Relaxed structures: P63/mmc Na3Sb(10-11) on I-42d CuInSe2(101)

2 cells of Na3Sb(10-11) on 3 of CuInSe2(101), with [2-1-1-3] along [1-3-1]; the film is strained by +3.0% and −1.6% in the plane and −0.3% along its normal. The learned potential PET-MAD placed the film on the substrate, for up to three pairs of terminations. DFT then relaxed up to 6 Å on each side of the interface, with the rest of the substrate held and the rest of the film rigid, and the same atoms of each slab alone.

The interface (30 Cu, 30 In, 72 Na, 24 Sb and 60 Se atoms), relaxed in r2SCAN+rVV10:
216
Lattice="8.6791 6.4874 0 -8.6791 6.4874 0 0 0 64" pbc="T T F"
Se 1.609 2.059 7.204
Se -1.284 8.546 7.204
Se 4.502 8.546 7.204
Cu 0.001 0.68 7.977
Cu -2.892 7.167 7.977
Cu 2.894 7.167 7.977
Cu 0.295 3.376 8.572
Cu -2.598 9.863 8.572
Cu 3.188 9.863 8.572
Se -4.482 5.729 8.751
Se 1.304 5.729 8.751
Se 7.09 5.729 8.751
In -5.903 7.874 9.396
In -0.117 7.874 9.396
In 5.669 7.874 9.396
Se -1.355 3.284 10.21
Se -4.248 9.772 10.21
Se 1.538 9.772 10.21
In -2.915 5.309 10.799
In 2.871 5.309 10.799
In -0.022 11.796 10.799
Se -7.224 7.289 11.601
Se -1.438 7.289 11.601
Se 4.348 7.289 11.601
Cu 0 2.654 12.094
Cu -2.893 9.141 12.094
Cu 2.893 9.141 12.094
Se -4.514 4.598 12.741
Se 1.272 4.598 12.741
Se -1.621 11.085 12.741
Cu -5.786 6.542 13.388
Cu 0 6.542 13.388
Cu 5.786 6.542 13.388
Se -1.446 1.922 13.879
Se -4.34 8.409 13.879
Se 1.446 8.409 13.879
In -2.893 3.944 14.683
In 2.893 3.944 14.683
In 0 10.431 14.683
Se -7.058 5.888 15.33
Se -1.272 5.888 15.33
Se 4.514 5.888 15.33
In 0 1.345 15.978
In -2.893 7.833 15.978
In 2.893 7.833 15.978
Se -4.34 3.368 16.782
Se 1.446 3.368 16.782
Se -1.446 9.855 16.782
Cu -5.786 5.234 17.272
Cu 0 5.234 17.272
Cu 5.786 5.234 17.272
Se -4.514 7.178 17.92
Se 1.272 7.178 17.92
Se 7.058 7.178 17.92
Cu -2.893 2.635 18.567
Cu 2.893 2.635 18.567
Cu 0 9.123 18.567
Se -1.447 4.502 19.058
Se 4.34 4.502 19.058
Se 1.446 10.989 19.058
In 0 0.037 19.862
In -2.893 6.524 19.862
In 2.893 6.524 19.862
Se 1.621 1.981 20.509
Se -1.272 8.469 20.509
Se 4.514 8.469 20.509
In 0 3.926 21.157
In -2.893 10.413 21.157
In 2.893 10.413 21.157
Se -4.34 5.948 21.96
Se 1.447 5.948 21.96
Se 7.233 5.948 21.96
Cu -5.786 7.814 22.451
Cu 0 7.814 22.451
Cu 5.786 7.814 22.451
Se -1.621 3.271 23.099
Se 4.165 3.271 23.099
Se 1.272 9.759 23.099
Cu -2.893 5.216 23.746
Cu 2.893 5.216 23.746
Cu 0 11.703 23.746
Se -7.233 7.082 24.237
Se -1.446 7.082 24.237
Se 4.339 7.082 24.237
In 0 2.617 25.041
In -2.893 9.104 25.041
In 2.893 9.104 25.041
Se -4.165 4.561 25.688
Se 1.621 4.561 25.688
Se -1.272 11.049 25.688
In -5.786 6.506 26.335
In 0 6.506 26.335
In 5.786 6.506 26.335
Se -1.492 2.086 27.099
Se 1.411 8.536 27.113
Se -4.317 8.519 27.157
Cu 2.879 3.86 27.63
Cu -2.939 3.962 27.726
Cu -0.057 10.384 27.709
Se -7.513 5.942 28.178
Se 4.183 5.805 28.25
Se -1.655 5.943 28.284
Cu 2.791 7.663 28.867
Cu -0.041 1.46 28.954
Cu -2.929 7.914 29.07
Se 4.035 9.703 29.293
Se 1.44 3.276 29.479
Se -1.23 9.521 29.638
In 5.823 5.009 30.112
In -5.886 5.425 30.128
In -2.265 2.854 30.171
In 0.055 5.367 30.201
Se 7.396 7.046 30.807
Se -4.418 7.372 30.905
Se 1.778 7.103 30.953
In 2.639 2.858 31.848
Se -1.738 4.644 31.975
In 0.174 8.896 32.007
Se 1.576 11.113 32.223
Se 4.665 4.43 32.304
Na -4.423 3.673 33.128
Na -0.995 2.125 33.225
Na -1.256 11.541 33.263
Na -2.89 7.607 33.355
Na 2.843 6.38 33.626
Na -6.26 6.657 33.926
Sb 1.648 3.172 34.483
Sb -0.161 8.599 34.772
Na -0.774 5.373 34.854
Sb 5.746 6.957 34.924
Na 4.493 4.195 35.528
Sb -3.912 5.61 35.498
Na 4.34 9.131 36.215
Na -0.547 1.687 36.282
Na -1.097 11.228 36.606
Na -5.5 7.855 36.83
Na -2.157 7.688 37.18
Na -6.292 4.721 37.397
Na 1.45 7.615 37.668
Na 1.528 3.711 38.04
Na 5.537 6.654 38.038
Na -2.895 4.654 38.126
Sb -8.159 6.794 38.738
Sb -3.82 10.037 38.738
Sb -0.385 5.723 39.382
Sb 3.954 8.967 39.382
Na -1.244 2.495 40.091
Na 3.095 5.739 40.091
Na -5.586 7.898 40.094
Na -1.247 11.141 40.094
Na -2.122 7.911 40.776
Na 2.218 11.155 40.776
Na -3.009 4.672 41.46
Na 1.33 7.915 41.46
Na 0.452 0.358 42.146
Na 4.792 3.602 42.146
Na 0.456 4.686 42.141
Na 4.796 7.93 42.141
Sb -4.743 6.862 42.853
Sb -0.403 10.106 42.853
Sb -1.309 2.549 43.497
Sb 3.031 5.792 43.497
Na 2.172 2.564 44.206
Na 6.511 5.807 44.206
Na -2.17 7.966 44.209
Na 2.17 11.21 44.209
Na -3.045 4.736 44.89
Na 1.295 7.98 44.89
Na 0.407 4.74 45.575
Na 4.747 7.984 45.575
Na -0.467 1.512 46.256
Na 3.873 4.755 46.256
Na -4.81 6.914 46.261
Na -0.471 10.158 46.261
Sb -1.327 6.931 46.967
Sb 3.013 10.175 46.967
Sb 2.108 2.617 47.611
Sb 6.447 5.861 47.611
Na -3.093 4.792 48.323
Na -7.43 5.876 48.32
Na 1.247 8.035 48.323
Na -3.091 9.12 48.32
Na 0.372 4.805 49.005
Na 4.711 8.048 49.005
Na -0.516 1.566 49.689
Na 3.824 4.809 49.689
Na -1.394 6.983 50.375
Na -5.73 8.068 50.37
Na 2.946 10.227 50.375
Na -1.39 11.311 50.37
Sb -2.25 3.756 51.082
Sb 2.09 7 51.082
Sb -7.494 5.93 51.726
Sb -3.155 9.173 51.726
Na -4.001 5.965 52.437
Na 0.339 9.208 52.437
Na 0.311 4.863 52.471
Na 4.65 8.107 52.471
Na -0.516 1.622 53.18
Na 3.823 4.866 53.18
Na -5.771 8.121 53.68
Na -1.432 11.365 53.68
Na -2.413 3.874 54.304
Na 1.927 7.117 54.304
Na -2.417 8.261 54.58
Na 1.923 11.505 54.58
Sb 1.142 3.78 55.318
Sb 5.481 7.023 55.318
Sb -4.032 5.93 55.751
Sb 0.307 9.173 55.751
Na -0.868 6.3 56.49
Na 3.471 9.544 56.49
Na -1.125 2.282 56.715
Na 3.214 5.525 56.715
Na -5.78 8.069 56.866
Na -1.44 11.312 56.866

The strained slab of P63/mmc Na3Sb(10-11) alone (72 Na and 24 Sb atoms), relaxed in r2SCAN+rVV10:
96
Lattice="8.6791 6.4874 0 -8.6791 6.4874 0 0 0 38.4" pbc="T T F"
Na -5.569 7.809 7.606
Na -1.197 11.179 7.555
Na -1.493 7.127 7.745
Na -1.706 3.061 7.787
Na 2.92 10.221 7.779
Na 2.448 6.489 8.168
Sb 1.383 3.515 8.703
Sb 5.677 6.798 8.692
Sb 0.465 8.989 9.108
Sb -3.77 5.648 9.158
Na 4.138 4.38 9.802
Na -0.271 1.225 9.893
Na -0.54 5.284 10.202
Na 4.51 9.042 10.26
Na -5.568 7.784 10.786
Na -1.239 11.142 10.752
Na -1.998 7.942 11.205
Na 2.091 10.99 11.192
Na 1.482 7.692 11.814
Na 1.404 3.506 12.025
Na 5.639 6.702 12.043
Na -3.201 4.92 12.21
Sb -8.176 6.771 12.717
Sb -3.837 10.015 12.717
Sb -0.402 5.701 13.361
Sb 3.937 8.945 13.361
Na -1.261 2.472 14.07
Na 3.078 5.716 14.07
Na -5.603 7.875 14.073
Na -1.264 11.119 14.073
Na -2.138 7.888 14.754
Na 2.201 11.132 14.754
Na -3.026 4.649 15.439
Na 1.314 7.893 15.439
Na 0.435 0.336 16.125
Na 4.775 3.579 16.125
Na 0.439 4.664 16.12
Na 4.779 7.908 16.12
Sb -4.76 6.84 16.832
Sb -0.42 10.084 16.832
Sb -1.325 2.526 17.476
Sb 3.014 5.77 17.476
Na 2.155 2.541 18.185
Na 6.495 5.785 18.185
Na -2.187 7.944 18.187
Na 2.153 11.188 18.187
Na -3.062 4.714 18.869
Na 1.278 7.957 18.869
Na 0.39 4.718 19.553
Na 4.73 7.962 19.553
Na -0.484 1.489 20.234
Na 3.856 4.733 20.234
Na -4.827 6.892 20.24
Na -0.488 10.135 20.24
Sb -1.343 6.909 20.946
Sb 2.996 10.152 20.946
Sb 2.091 2.595 21.59
Sb 6.431 5.838 21.59
Na -3.11 4.769 22.302
Na -7.447 5.854 22.299
Na 1.23 8.013 22.302
Na -3.108 9.097 22.299
Na 0.355 4.782 22.983
Na 4.694 8.026 22.983
Na -0.533 1.543 23.668
Na 3.807 4.787 23.668
Na -5.746 8.045 24.349
Na -1.407 11.289 24.349
Na -1.411 6.961 24.354
Na 2.929 10.204 24.354
Sb -2.266 3.734 25.061
Sb 2.073 6.977 25.061
Sb -7.511 5.907 25.705
Sb -3.172 9.151 25.705
Na 0.294 4.841 26.449
Na -4.018 5.942 26.416
Na 4.633 8.084 26.449
Na 0.322 9.186 26.416
Na -0.533 1.6 27.159
Na 3.807 4.843 27.159
Na -5.788 8.099 27.659
Na -1.448 11.342 27.659
Na -2.429 3.851 28.283
Na 1.91 7.095 28.283
Na -2.433 8.239 28.559
Na 1.906 11.483 28.559
Sb 1.125 3.757 29.297
Sb 5.465 7.001 29.297
Sb -4.049 5.907 29.73
Sb 0.291 9.151 29.73
Na -0.885 6.278 30.468
Na 3.454 9.521 30.468
Na -1.142 2.259 30.694
Na 3.197 5.503 30.694
Na -5.797 8.046 30.845
Na -1.457 11.29 30.845

The interface (30 Cu, 30 In, 72 Na, 24 Sb and 60 Se atoms), relaxed in r2SCAN+rVV10:
216
Lattice="8.6791 6.4874 0 -8.6791 6.4874 0 0 0 64" pbc="T T F"
Se 1.609 2.059 7.239
Se -1.284 8.546 7.239
Se 4.502 8.546 7.239
Cu 0.001 0.68 8.013
Cu -2.892 7.167 8.013
Cu 2.894 7.167 8.013
Cu 0.295 3.376 8.607
Cu -2.598 9.863 8.607
Cu 3.188 9.863 8.607
Se -4.482 5.729 8.786
Se 1.304 5.729 8.786
Se 7.09 5.729 8.786
In -5.903 7.874 9.431
In -0.117 7.874 9.431
In 5.669 7.874 9.431
Se -1.355 3.284 10.245
Se -4.248 9.772 10.245
Se 1.538 9.772 10.245
In -2.915 5.309 10.835
In 2.871 5.309 10.835
In -0.022 11.796 10.835
Se -7.224 7.289 11.637
Se -1.438 7.289 11.637
Se 4.348 7.289 11.637
Cu 0 2.654 12.129
Cu -2.893 9.141 12.129
Cu 2.893 9.141 12.129
Se -4.514 4.598 12.776
Se 1.272 4.598 12.776
Se -1.621 11.085 12.776
Cu -5.786 6.542 13.424
Cu 0 6.542 13.424
Cu 5.786 6.542 13.424
Se -1.446 1.922 13.914
Se -4.34 8.409 13.914
Se 1.446 8.409 13.914
In -2.893 3.944 14.718
In 2.893 3.944 14.718
In 0 10.431 14.718
Se -7.058 5.888 15.366
Se -1.272 5.888 15.366
Se 4.514 5.888 15.366
In 0 1.345 16.013
In -2.893 7.833 16.013
In 2.893 7.833 16.013
Se -4.34 3.368 16.817
Se 1.446 3.368 16.817
Se -1.446 9.855 16.817
Cu -5.786 5.234 17.308
Cu 0 5.234 17.308
Cu 5.786 5.234 17.308
Se -4.514 7.178 17.955
Se 1.272 7.178 17.955
Se 7.058 7.178 17.955
Cu -2.893 2.635 18.602
Cu 2.893 2.635 18.602
Cu 0 9.123 18.602
Se -1.447 4.502 19.093
Se 4.34 4.502 19.093
Se 1.446 10.989 19.093
In 0 0.037 19.897
In -2.893 6.524 19.897
In 2.893 6.524 19.897
Se 1.621 1.981 20.544
Se -1.272 8.469 20.544
Se 4.514 8.469 20.544
In 0 3.926 21.192
In -2.893 10.413 21.192
In 2.893 10.413 21.192
Se -4.34 5.948 21.995
Se 1.447 5.948 21.995
Se 7.233 5.948 21.995
Cu -5.786 7.814 22.486
Cu 0 7.814 22.486
Cu 5.786 7.814 22.486
Se -1.621 3.271 23.134
Se 4.165 3.271 23.134
Se 1.272 9.759 23.134
Cu -2.893 5.216 23.781
Cu 2.893 5.216 23.781
Cu 0 11.703 23.781
Se -7.233 7.082 24.272
Se -1.446 7.082 24.272
Se 4.339 7.082 24.272
In 0 2.617 25.076
In -2.893 9.104 25.076
In 2.893 9.104 25.076
Se -4.165 4.561 25.723
Se 1.621 4.561 25.723
Se -1.272 11.049 25.723
In -5.786 6.506 26.371
In 0 6.506 26.371
In 5.786 6.506 26.371
Se -1.443 2.026 27.185
Se -4.283 8.476 27.172
Se 1.47 8.52 27.183
Cu 2.986 3.876 27.564
Cu -2.885 3.887 27.662
Cu -0.045 10.328 27.698
Se 4.191 5.812 28.321
Se -7.52 5.868 28.252
Se -1.661 5.88 28.26
Cu 2.994 7.836 28.916
Cu -0.086 1.33 29.099
Cu -2.95 7.773 29.075
Se 1.605 3.032 29.315
Se -1.443 9.579 29.539
Se 4.416 9.67 29.522
In 0.178 5.055 29.87
In -5.867 5.144 30.093
In 5.849 5.224 30.245
Se 1.694 7.018 30.767
Se -4.377 7.115 30.909
Se 7.155 7.331 31.012
In -0.093 8.75 31.684
In 2.693 2.693 31.848
In -3.094 2.963 31.918
Se -1.052 4.558 32.07
Se 1.458 10.809 32.138
Se 5.121 4.031 32.523
Na -0.008 2.162 33.031
Na -2.587 6.604 32.988
Na 1.285 5.484 33.213
Na 2.865 8.292 33.185
Na -0.97 11.866 33.27
Na -5.773 6.304 33.487
Sb 4.104 5.392 34.548
Sb -0.35 8.118 34.464
Sb -3.867 3.804 34.648
Na 1.481 10.522 35.341
Sb 0.645 0.604 35.393
Na 6.128 7.479 35.442
Na -2.92 9.387 35.505
Na 2.276 3.104 35.988
Na -1.72 5.721 36.135
Na 1.869 6.788 36.17
Na -5.665 6.321 37.191
Na -0.732 2.593 37.284
Na 4.209 9.403 37.648
Na -0.421 12.253 37.72
Na 4.312 4.918 37.827
Na -0.399 8.349 37.833
Sb 0.708 5.056 38.463
Sb -3.632 8.3 38.463
Sb 5.952 7.23 39.107
Sb 1.613 10.474 39.107
Na 2.474 2.917 39.819
Na -1.865 6.161 39.819
Na 2.472 7.245 39.816
Na -1.868 10.489 39.816
Na -0.99 2.93 40.5
Na -5.33 6.174 40.5
Na 4.237 9.422 41.184
Na -0.103 12.666 41.184
Na 0.775 5.108 41.871
Na 5.111 6.193 41.866
Na -3.564 8.352 41.871
Na 0.771 9.437 41.866
Sb 1.631 1.881 42.577
Sb -2.709 5.125 42.577
Sb 2.536 7.299 43.221
Sb -1.804 10.543 43.221
Na -0.942 2.986 43.933
Na 3.395 4.07 43.93
Na -5.282 6.229 43.933
Na -0.945 7.314 43.93
Na 4.272 9.486 44.615
Na -0.067 12.73 44.615
Na 5.16 6.247 45.299
Na 0.82 9.491 45.299
Na 1.698 1.933 45.985
Na -2.641 5.177 45.985
Na 1.694 6.262 45.98
Na -2.645 9.505 45.98
Sb -1.786 1.95 46.692
Sb -6.125 5.194 46.692
Sb 3.459 4.124 47.336
Sb -0.88 7.368 47.336
Na -0.021 4.139 48.045
Na -4.361 7.383 48.045
Na 4.32 9.542 48.048
Na -0.019 12.786 48.048
Na 5.195 6.311 48.729
Na 0.856 9.555 48.729
Na 1.743 6.316 49.414
Na -2.596 9.56 49.414
Na -1.718 2.002 50.1
Na 2.618 3.087 50.095
Na -6.058 5.246 50.1
Na -1.722 6.331 50.095
Sb 3.477 8.507 50.807
Sb -0.862 11.75 50.807
Sb 0.043 4.193 51.451
Sb -4.297 7.436 51.451
Na 0.979 1.068 52.012
Na -3.361 4.311 52.012
Na 5.182 6.263 52.108
Na 0.843 9.506 52.108
Na 1.752 6.319 52.881
Na -2.588 9.563 52.881
Na -1.087 2.775 53.893
Na -5.426 6.019 53.893
Na 2.652 3.058 53.974
Na -1.687 6.301 53.974
Na 3.603 8.611 54.096
Na -0.737 11.854 54.096
Sb 4.563 5.276 54.935
Sb 0.224 8.52 54.935
Sb 0.908 0.993 55.694
Sb -3.431 4.236 55.694
Na 2.194 6.595 56.298
Na 6.189 7.491 56.312
Na -2.146 9.839 56.298
Na 1.85 10.735 56.312
Na -0.536 3.636 56.818
Na -4.875 6.88 56.818

The strained slab of P63/mmc Na3Sb(10-11) alone (72 Na and 24 Sb atoms), relaxed in r2SCAN+rVV10:
96
Lattice="8.6791 6.4874 0 -8.6791 6.4874 0 0 0 38.4" pbc="T T F"
Na 1.385 5.639 7.336
Na -2.316 6.453 7.459
Na -5.996 6.07 7.676
Na -1.607 2.483 7.84
Na -1.384 11.225 7.845
Na 3.259 8.272 7.925
Sb 4.098 5.136 8.595
Sb -0.115 8.17 8.568
Sb -3.855 4.25 9.019
Sb 0.371 0.635 9.233
Na -2.951 9.194 9.781
Na 1.419 10.469 9.957
Na 2.181 3.078 10.06
Na 5.911 6.957 10.139
Na 1.898 6.55 10.345
Na -1.726 5.987 10.614
Na -5.449 6.314 11.173
Na -0.89 2.742 11.377
Na 4.272 9.547 11.928
Na 4.193 4.858 11.992
Na -0.303 8.345 12.02
Na -0.175 12.556 12.033
Sb 0.701 5.049 12.692
Sb -3.638 8.292 12.692
Sb 5.946 7.222 13.336
Sb 1.606 10.466 13.336
Na 2.467 2.909 14.048
Na -1.872 6.153 14.048
Na 2.465 7.237 14.045
Na -1.874 10.481 14.045
Na -0.997 2.922 14.729
Na -5.337 6.166 14.729
Na 4.23 9.414 15.414
Na -0.11 12.658 15.414
Na 0.768 5.101 16.1
Na 5.104 6.185 16.095
Na -3.571 8.344 16.1
Na 0.765 9.429 16.095
Sb 1.624 1.874 16.806
Sb -2.715 5.118 16.806
Sb 2.529 7.291 17.451
Sb -1.81 10.535 17.451
Na -0.949 2.978 18.162
Na 3.388 4.062 18.16
Na -5.288 6.222 18.162
Na -0.951 7.306 18.16
Na 4.265 9.479 18.844
Na -0.074 12.722 18.844
Na 5.153 6.239 19.528
Na 0.814 9.483 19.528
Na 1.692 1.926 20.215
Na -2.648 5.169 20.215
Na 1.688 6.254 20.209
Na -2.652 9.498 20.209
Sb -1.792 1.943 20.921
Sb -6.132 5.186 20.921
Sb 3.452 4.116 21.565
Sb -0.887 7.36 21.565
Na -0.028 4.131 22.274
Na -4.368 7.375 22.274
Na 4.314 9.534 22.277
Na -0.026 12.778 22.277
Na 5.189 6.304 22.958
Na 0.849 9.547 22.958
Na 1.737 6.308 23.643
Na -2.603 9.552 23.643
Na -1.725 1.994 24.329
Na 2.611 3.079 24.324
Na -6.064 5.238 24.329
Na -1.729 6.323 24.324
Sb 3.47 8.499 25.036
Sb -0.869 11.742 25.036
Sb 0.036 4.185 25.68
Sb -4.303 7.429 25.68
Na 0.972 1.06 26.241
Na -3.367 4.304 26.241
Na 5.176 6.255 26.337
Na 0.836 9.498 26.337
Na 1.745 6.312 27.11
Na -2.595 9.555 27.11
Na -1.093 2.767 28.122
Na -5.433 6.011 28.122
Na 2.646 3.05 28.203
Na -1.694 6.294 28.203
Na 3.596 8.603 28.325
Na -0.744 11.847 28.325
Sb 4.557 5.268 29.164
Sb 0.217 8.512 29.164
Sb 0.901 0.985 29.923
Sb -3.438 4.229 29.923
Na 2.187 6.588 30.527
Na 6.183 7.484 30.541
Na -2.152 9.831 30.527
Na 1.843 10.727 30.541
Na -0.543 3.628 31.047
Na -4.882 6.872 31.047

The interface (30 Cu, 30 In, 72 Na, 24 Sb and 60 Se atoms), relaxed in r2SCAN+rVV10:
216
Lattice="8.6791 6.4874 0 -8.6791 6.4874 0 0 0 64" pbc="T T F"
Se -4.401 5.8 7.2
Se 1.385 5.8 7.2
Se 7.171 5.8 7.2
Se -1.185 3.359 8.369
Se -4.078 9.846 8.369
Se 1.708 9.846 8.369
In -5.349 7.661 8.576
In 0.437 7.661 8.576
In 6.223 7.661 8.576
In -2.87 5.156 9.143
In 2.916 5.156 9.143
In 0.023 11.643 9.143
Se -7.359 7.267 10.104
Se -1.573 7.267 10.104
Se 4.214 7.267 10.104
Cu -0.144 2.715 10.426
Cu -3.037 9.202 10.426
Cu 2.749 9.202 10.426
Se -4.494 4.567 11.138
Se 1.292 4.567 11.138
Se -1.601 11.055 11.138
Cu -5.768 6.517 11.767
Cu 0.018 6.517 11.767
Cu 5.804 6.517 11.767
Se -1.458 1.921 12.295
Se -4.351 8.408 12.295
Se 1.434 8.408 12.295
In -2.893 3.944 13.089
In 2.893 3.944 13.089
In 0 10.431 13.089
Se -7.058 5.888 13.737
Se -1.272 5.888 13.737
Se 4.514 5.888 13.737
In 0 1.345 14.384
In -2.893 7.833 14.384
In 2.893 7.833 14.384
Se -4.34 3.368 15.188
Se 1.446 3.368 15.188
Se -1.446 9.855 15.188
Cu -5.786 5.234 15.679
Cu 0 5.234 15.679
Cu 5.786 5.234 15.679
Se -4.514 7.178 16.326
Se 1.272 7.178 16.326
Se 7.058 7.178 16.326
Cu -2.893 2.635 16.974
Cu 2.893 2.635 16.974
Cu 0 9.123 16.974
Se -1.447 4.502 17.465
Se 4.34 4.502 17.465
Se 1.446 10.989 17.465
In 0 0.037 18.268
In -2.893 6.524 18.268
In 2.893 6.524 18.268
Se 1.621 1.981 18.916
Se -1.272 8.469 18.916
Se 4.514 8.469 18.916
In 0 3.926 19.563
In -2.893 10.413 19.563
In 2.893 10.413 19.563
Se -4.34 5.948 20.367
Se 1.447 5.948 20.367
Se 7.233 5.948 20.367
Cu -5.786 7.814 20.858
Cu 0 7.814 20.858
Cu 5.786 7.814 20.858
Se -1.621 3.271 21.505
Se 4.165 3.271 21.505
Se 1.272 9.759 21.505
Cu -2.893 5.216 22.152
Cu 2.893 5.216 22.152
Cu 0 11.703 22.152
Se -7.233 7.082 22.643
Se -1.446 7.082 22.643
Se 4.339 7.082 22.643
In 0 2.617 23.447
In -2.893 9.104 23.447
In 2.893 9.104 23.447
Se -4.165 4.561 24.095
Se 1.621 4.561 24.095
Se -1.272 11.049 24.095
In -5.786 6.506 24.742
In 0 6.506 24.742
In 5.786 6.506 24.742
Se -1.446 2.041 25.546
Se -4.339 8.528 25.546
Se 1.447 8.528 25.546
Cu -2.893 3.907 26.037
Cu 2.893 3.907 26.037
Cu 0 10.395 26.037
Se -7.407 5.852 26.684
Se -1.621 5.852 26.684
Se 4.165 5.851 26.684
Cu 0.017 1.317 27.292
Cu 2.827 7.738 27.387
Cu -2.906 7.785 27.373
Se 4.296 9.647 27.718
Se 1.459 3.173 27.793
Se -1.489 9.684 27.795
In 0.239 5.361 28.447
In -5.838 5.108 28.638
In 5.62 5.098 28.756
Se 7.415 6.974 29.154
Se -4.403 7.21 29.198
Se 1.725 7.224 29.485
In -2.739 2.593 29.641
In -0.152 9.042 29.941
In 2.704 2.679 30.052
Se -1.361 4.737 30.41
Cu -2.478 6.794 30.413
Cu -8.316 6.505 30.783
Se 1.537 10.941 30.88
Se 4.149 4.697 30.985
Cu 3.053 6.787 31.749
Se -1.867 8.546 31.827
Se 4.788 8.531 31.81
Se 1.033 1.984 31.882
Cu 2.586 9.295 32.308
Cu -0.571 3.641 32.416
Na -3.506 4.899 32.509
Na -0.181 6.513 32.727
Cu -3.877 9.588 32.747
Na 7.055 7.565 33.24
Na 2.09 4.293 33.54
Na -0.061 9.814 33.508
Na -6.584 6.553 33.673
Sb 2.356 7.59 34.19
Sb -1.424 4.303 34.654
Na 4.949 5.447 35.02
Sb -4.721 8.813 34.978
Sb -0.426 12.125 35.247
Na 4.57 9.554 35.514
Na 0.436 2.188 35.772
Na 0.461 6.201 36.05
Na -3.01 6.574 36.202
Na 1.15 9.772 36.538
Na -2.206 9.865 36.987
Na -6.612 6.481 37.198
Na 3.038 3.373 37.721
Na 7.224 6.655 37.812
Na -1.466 4.27 37.885
Na 3.05 7.592 37.916
Sb -4.79 4.341 38.522
Sb -0.45 7.584 38.522
Sb 0.455 2.167 39.166
Sb 4.794 5.411 39.166
Na 1.314 5.396 39.875
Na -3.024 6.48 39.878
Na 5.653 8.639 39.875
Na 1.316 9.724 39.878
Na -6.488 6.467 40.559
Na -2.149 9.711 40.559
Na 3.078 3.219 41.244
Na 7.418 6.462 41.244
Na -0.387 3.204 41.925
Na -4.723 4.289 41.93
Na 3.952 6.448 41.925
Na -0.383 7.532 41.93
Sb -3.867 7.516 42.637
Sb 0.473 10.759 42.637
Sb 1.378 5.342 43.281
Sb 5.717 8.586 43.281
Na -2.103 5.327 43.99
Na -6.44 6.411 43.992
Na 2.237 8.57 43.99
Na -2.1 9.655 43.992
Na 3.114 3.155 44.674
Na 7.453 6.398 44.674
Na -0.338 3.15 45.358
Na 4.002 6.394 45.358
Na -3.803 3.135 46.04
Na 0.536 6.379 46.04
Na -3.8 7.464 46.045
Na 0.54 10.707 46.045
Sb -7.283 7.447 46.751
Sb -2.944 10.69 46.751
Sb -2.039 5.273 47.395
Sb 2.301 8.517 47.395
Na 3.162 3.099 48.107
Na -5.519 5.258 48.104
Na 7.502 6.343 48.107
Na -1.18 8.502 48.104
Na -0.303 3.086 48.789
Na 4.037 6.329 48.789
Na -3.754 3.081 49.473
Na 0.585 6.325 49.473
Na -2.88 6.31 50.154
Na -7.216 7.395 50.159
Na 1.459 9.554 50.154
Na -2.877 10.639 50.159
Sb 2.319 4.134 50.866
Sb 6.658 7.378 50.866
Sb -5.455 5.204 51.51
Sb -1.116 8.448 51.51
Na -4.519 8.329 52.071
Na -0.179 11.573 52.071
Na -0.315 3.135 52.167
Na 4.024 6.378 52.167
Na -3.746 3.078 52.941
Na 0.593 6.321 52.941
Na -2.845 6.339 54.033
Na -6.584 6.622 53.952
Na 1.494 9.583 54.033
Na -2.245 9.866 53.952
Na 2.444 4.03 54.155
Na 6.784 7.274 54.155
Sb -0.934 4.121 54.994
Sb 3.405 7.365 54.994
Sb -4.59 8.404 55.753
Sb -0.25 11.648 55.753
Na 0.692 1.906 56.371
Na -3.304 2.802 56.358
Na 5.031 5.149 56.371
Na 1.036 6.045 56.358
Na -6.034 5.761 56.878
Na -1.694 9.005 56.878
